Relaxed structures from a DFT study of the Lu adatom on Al/Lu-terminated C15 Al2Lu(110)

They can include metastable forms and reference structures, such as a clean host or a free molecule. Learned potentials proposed many of the starting structures, and made any amorphous part.

A slab (Al64Lu33), relaxed in r2SCAN with the first 32 atoms held:
97
Lattice="10.8946 -7.7037 0 10.8946 7.7037 0 0 0 25" pbc="T T F"
Al 5.447 -2.889 6.5
Al 10.895 -2.889 6.5
Al 16.342 -2.889 6.5
Al 2.724 0.963 6.5
Al 8.171 0.963 6.5
Al 13.618 0.963 6.5
Al 19.066 0.963 6.5
Al 10.895 4.815 6.5
Lu 10.895 -5.778 7.862
Lu 8.171 -3.852 7.862
Lu 13.618 -3.852 7.862
Al 1.362 -0.963 7.862
Al 4.085 -0.963 7.862
Al 6.809 -0.963 7.862
Al 9.533 -0.963 7.862
Al 12.257 -0.963 7.862
Al 14.98 -0.963 7.862
Al 17.704 -0.963 7.862
Lu 5.447 1.926 7.862
Lu 10.895 1.926 7.862
Lu 16.342 1.926 7.862
Lu 8.171 3.852 7.862
Lu 13.618 3.852 7.862
Al 9.533 6.741 7.862
Al 5.447 -2.889 9.224
Al 10.895 -2.889 9.224
Al 16.342 -2.889 9.224
Al 2.724 0.963 9.224
Al 8.171 0.963 9.224
Al 13.618 0.963 9.224
Al 19.066 0.963 9.224
Al 10.895 4.815 9.224
Lu 10.895 -7.681 10.62
Al 9.533 -4.816 10.599
Al 12.254 -4.821 10.611
Lu 8.172 -1.944 10.613
Lu 13.618 -1.949 10.631
Lu 5.449 0.016 10.62
Lu 10.894 0.019 10.617
Lu 16.336 0.009 10.606
Al 4.086 2.882 10.609
Al 6.812 2.885 10.599
Al 9.537 2.888 10.601
Al 12.257 2.893 10.598
Al 14.975 2.894 10.593
Al 17.698 2.888 10.595
Lu 8.174 5.76 10.607
Lu 13.618 5.769 10.621
Al 5.439 -2.882 11.959
Al 10.898 -2.892 11.962
Al 16.338 -2.903 11.96
Al 2.724 0.969 11.963
Al 8.179 0.957 11.964
Al 13.612 0.964 11.952
Al 19.062 0.958 11.953
Al 10.9 4.821 11.965
Lu 10.879 -5.771 13.347
Lu 8.145 -3.853 13.276
Al 1.365 -0.953 13.338
Al 6.811 -0.962 13.327
Al 9.539 -0.98 13.339
Al 12.256 -0.955 13.316
Al 14.987 -0.963 13.305
Al 17.709 -0.97 13.304
Al 4.081 -0.936 13.343
Lu 5.469 1.925 13.315
Lu 10.904 1.919 13.305
Lu 16.316 1.919 13.27
Lu 8.19 3.852 13.289
Lu 13.61 3.87 13.308
Al 9.537 6.741 13.322
Lu 13.608 -3.844 13.365
Al 2.683 1.03 14.742
Al 5.45 -2.862 14.775
Al 10.906 -2.867 14.81
Al 16.398 -2.843 14.803
Al 8.19 0.894 14.824
Al 13.623 0.947 14.78
Al 19.026 0.894 14.774
Al 10.889 4.849 14.811
Lu 8.178 -2.036 15.928
Lu 13.704 -1.894 15.915
Lu 10.908 0.05 15.927
Lu 16.358 0.086 15.894
Lu 8.173 5.691 15.911
Lu 10.92 -7.661 16.008
Al 9.402 -4.847 15.997
Lu 5.42 0.055 15.998
Al 6.853 2.884 15.969
Al 9.546 2.872 16.023
Al 12.255 2.883 16.022
Al 14.975 2.889 16.016
Al 17.658 2.876 15.967
Lu 13.65 5.705 15.967
Al 4.153 2.856 16.112
Lu 12.192 -4.724 16.69
Al 2.826 0.592 17.392

A slab (Al64Lu33), relaxed in r2SCAN with the first 32 atoms held:
97
Lattice="10.8946 -7.7037 0 10.8946 7.7037 0 0 0 25" pbc="T T F"
Al 5.447 -2.889 6.5
Al 10.895 -2.889 6.5
Al 16.342 -2.889 6.5
Al 2.724 0.963 6.5
Al 8.171 0.963 6.5
Al 13.618 0.963 6.5
Al 19.066 0.963 6.5
Al 10.895 4.815 6.5
Lu 10.895 -5.778 7.862
Lu 8.171 -3.852 7.862
Lu 13.618 -3.852 7.862
Al 1.362 -0.963 7.862
Al 4.085 -0.963 7.862
Al 6.809 -0.963 7.862
Al 9.533 -0.963 7.862
Al 12.257 -0.963 7.862
Al 14.98 -0.963 7.862
Al 17.704 -0.963 7.862
Lu 5.447 1.926 7.862
Lu 10.895 1.926 7.862
Lu 16.342 1.926 7.862
Lu 8.171 3.852 7.862
Lu 13.618 3.852 7.862
Al 9.533 6.741 7.862
Al 5.447 -2.889 9.224
Al 10.895 -2.889 9.224
Al 16.342 -2.889 9.224
Al 2.724 0.963 9.224
Al 8.171 0.963 9.224
Al 13.618 0.963 9.224
Al 19.066 0.963 9.224
Al 10.895 4.815 9.224
Lu 10.902 -7.675 10.626
Al 6.804 -4.812 10.598
Al 9.531 -4.814 10.607
Al 12.255 -4.816 10.609
Al 14.977 -4.812 10.604
Lu 13.607 -1.95 10.619
Lu 8.164 -1.944 10.63
Lu 5.45 0.014 10.633
Lu 10.887 0.015 10.622
Lu 16.335 0.015 10.601
Al 6.816 2.889 10.598
Al 9.538 2.883 10.593
Al 12.258 2.891 10.596
Al 14.976 2.894 10.596
Lu 8.181 5.768 10.603
Lu 13.623 5.766 10.628
Al 16.343 -2.886 11.916
Al 5.438 -2.885 11.968
Al 10.887 -2.892 11.972
Al 2.73 0.973 11.978
Al 8.174 0.959 11.973
Al 13.61 0.962 11.954
Al 19.065 0.971 11.953
Al 10.905 4.821 11.957
Lu 8.146 -3.859 13.305
Lu 13.592 -3.855 13.348
Al 6.807 -0.967 13.342
Al 12.254 -0.961 13.322
Al 14.984 -0.957 13.289
Al 17.707 -0.957 13.283
Lu 5.477 1.92 13.311
Lu 10.903 1.911 13.296
Lu 16.317 1.913 13.288
Lu 8.213 3.85 13.278
Lu 13.615 3.859 13.306
Al 9.525 6.736 13.306
Al 12.256 6.737 13.335
Lu 10.894 -5.778 13.358
Al 9.539 -0.99 13.361
Al 4.077 -0.943 13.359
Al 16.394 -2.891 14.614
Al 5.428 -2.839 14.826
Al 13.62 0.946 14.781
Al 19.014 0.917 14.759
Al 10.892 4.847 14.796
Al 10.92 -2.876 14.852
Al 2.677 0.948 14.868
Al 8.187 0.898 14.851
Lu 13.749 -1.908 15.94
Lu 21.7 0.009 15.923
Lu 5.444 0.072 15.934
Lu 10.913 0.06 15.925
Lu 8.127 5.691 15.949
Lu 13.601 5.715 15.937
Al 15.071 -4.729 15.974
Lu 8.17 -2.025 15.955
Lu 16.354 0.038 15.95
Al 9.562 2.873 15.986
Al 12.258 2.887 16.024
Al 14.966 2.887 16.027
Al 17.656 2.871 15.984
Al 6.858 2.961 16.016
Al 9.423 -4.872 16.057
Lu 12.252 -4.792 16.651
Al 16.367 -2.677 17.274

A slab (Al64Lu33), relaxed in r2SCAN with the first 32 atoms held:
97
Lattice="10.8946 -7.7037 0 10.8946 7.7037 0 0 0 25" pbc="T T F"
Al 5.447 -2.889 6.5
Al 10.895 -2.889 6.5
Al 16.342 -2.889 6.5
Al 2.724 0.963 6.5
Al 8.171 0.963 6.5
Al 13.618 0.963 6.5
Al 19.066 0.963 6.5
Al 10.895 4.815 6.5
Lu 10.895 -5.778 7.862
Lu 8.171 -3.852 7.862
Lu 13.618 -3.852 7.862
Al 1.362 -0.963 7.862
Al 4.085 -0.963 7.862
Al 6.809 -0.963 7.862
Al 9.533 -0.963 7.862
Al 12.257 -0.963 7.862
Al 14.98 -0.963 7.862
Al 17.704 -0.963 7.862
Lu 5.447 1.926 7.862
Lu 10.895 1.926 7.862
Lu 16.342 1.926 7.862
Lu 8.171 3.852 7.862
Lu 13.618 3.852 7.862
Al 9.533 6.741 7.862
Al 5.447 -2.889 9.224
Al 10.895 -2.889 9.224
Al 16.342 -2.889 9.224
Al 2.724 0.963 9.224
Al 8.171 0.963 9.224
Al 13.618 0.963 9.224
Al 19.066 0.963 9.224
Al 10.895 4.815 9.224
Lu 10.898 -7.686 10.617
Al 9.529 -4.814 10.598
Al 12.255 -4.814 10.596
Al 14.979 -4.809 10.6
Lu 8.167 -1.938 10.625
Lu 13.617 -1.945 10.62
Lu 5.447 0.02 10.625
Lu 10.892 0.018 10.617
Lu 16.342 0.012 10.624
Al 6.81 2.894 10.6
Al 9.535 2.89 10.596
Al 12.26 2.89 10.598
Al 14.982 2.888 10.6
Al 17.702 2.888 10.6
Lu 8.172 5.759 10.62
Lu 13.623 5.765 10.625
Al 5.447 -2.889 11.963
Al 10.889 -2.883 11.961
Al 16.342 -2.893 11.965
Al 2.725 0.97 11.968
Al 8.17 0.97 11.968
Al 13.623 0.964 11.964
Al 19.062 0.964 11.964
Al 10.9 4.82 11.962
Lu 10.884 -5.785 13.289
Lu 8.165 -3.842 13.296
Lu 13.601 -3.847 13.302
Al 1.361 -0.964 13.327
Al 4.087 -0.959 13.327
Al 6.808 -0.959 13.327
Al 9.534 -0.964 13.326
Al 12.26 -0.965 13.328
Al 14.98 -0.967 13.323
Al 17.704 -0.967 13.323
Lu 5.448 1.923 13.307
Lu 10.906 1.919 13.288
Lu 16.342 1.908 13.326
Lu 8.189 3.856 13.302
Lu 13.625 3.862 13.296
Al 9.53 6.739 13.328
Al 16.343 -2.875 14.768
Al 5.448 -2.843 14.816
Al 10.885 -2.828 14.818
Al 2.718 0.915 14.832
Al 8.177 0.915 14.832
Al 13.619 0.936 14.792
Al 19.066 0.936 14.793
Al 10.905 4.876 14.818
Lu 10.882 -7.624 15.914
Lu 8.171 -1.992 15.927
Lu 5.448 0.058 15.921
Lu 10.908 0.08 15.913
Lu 13.619 5.711 15.927
Al 6.811 -4.813 16.017
Al 9.521 -4.812 16.011
Al 12.215 -4.817 15.978
Al 14.944 -4.798 16.036
Lu 13.657 -1.997 15.978
Lu 16.342 0.037 15.987
Al 6.846 2.906 16.037
Al 9.576 2.886 15.977
Al 12.269 2.892 16.011
Al 14.979 2.891 16.017
Lu 8.134 5.707 15.979
Lu 16.342 -2.821 17.772
